Relaxed surfaces of SiGeS4 (P21/c)

Miller indices refer to the conventional cell with roughly a = 6.0 Å, b = 16.3 Å, c = 5.9 Å, beta = 100.2°. A slab's termination, or an adsorbate's site, needn't be the most stable one. Unless it was free, the lattice is the bulk crystal's, which may come from another functional.

A (100) slab (8 Ge, 32 S and 8 Si atoms), relaxed in r2SCAN+rVV10:
48
Lattice="5.9996 0 0 0 16.3023 0 0 0 25.7767" pbc="T T F"
S 0.897 3.127 6.984
S 3.897 5.024 6.984
S 3.822 1.206 7.071
S 0.823 6.945 7.071
Ge 2.983 3.153 7.748
Ge 5.983 4.998 7.748
Si 4.187 0.981 9.164
Si 1.187 7.17 9.164
S 0.221 0.689 9.745
S 3.221 7.462 9.745
S 3.383 2.826 9.91
S 0.383 5.325 9.91
S 0.361 8.963 9.972
S 3.222 11.076 9.955
S 0.222 13.378 9.955
S 3.361 15.491 9.972
Si 2.381 9.224 10.613
Si 5.381 15.229 10.613
Ge 3.565 11.329 12.139
Ge 0.565 13.124 12.139
S 2.695 9.364 12.726
S 5.695 15.09 12.726
S 5.902 3.113 12.857
S 2.902 5.038 12.857
S 5.643 11.264 12.919
S 2.643 13.19 12.919
S 2.85 1.212 13.051
S 5.85 6.939 13.051
Ge 1.98 3.178 13.638
Ge 4.98 4.973 13.638
Si 3.164 1.073 15.164
Si 0.164 7.078 15.164
S 5.184 0.812 15.805
S 2.323 2.924 15.822
S 5.323 5.227 15.822
S 2.184 7.339 15.805
S 2.163 10.977 15.867
S 5.163 13.476 15.867
S 5.324 8.84 16.031
S 2.324 15.613 16.031
Si 1.358 9.132 16.612
Si 4.358 15.321 16.612
Ge 2.562 11.304 18.029
Ge 5.562 13.149 18.029
S 1.723 9.357 18.706
S 4.723 15.096 18.706
S 4.648 11.279 18.792
S 1.648 13.175 18.792
